Relaxed crystal structures

Sr2Cu6P5 (I4/mmm), relaxed in PBE:
{"group": "I4/mmm", "cell": {"a": 4.114, "c": 24.756}, "sites": [["Sr", "4e", 0, 0, 0.1489], ["Cu", "4d", 0, 0.5, 0.25], ["Cu", "8g", 0, 0.5, 0.0522], ["P", "2a", 0, 0, 0], ["P", "4e", 0, 0, 0.3016], ["P", "4e", 0, 0, 0.3962]]}
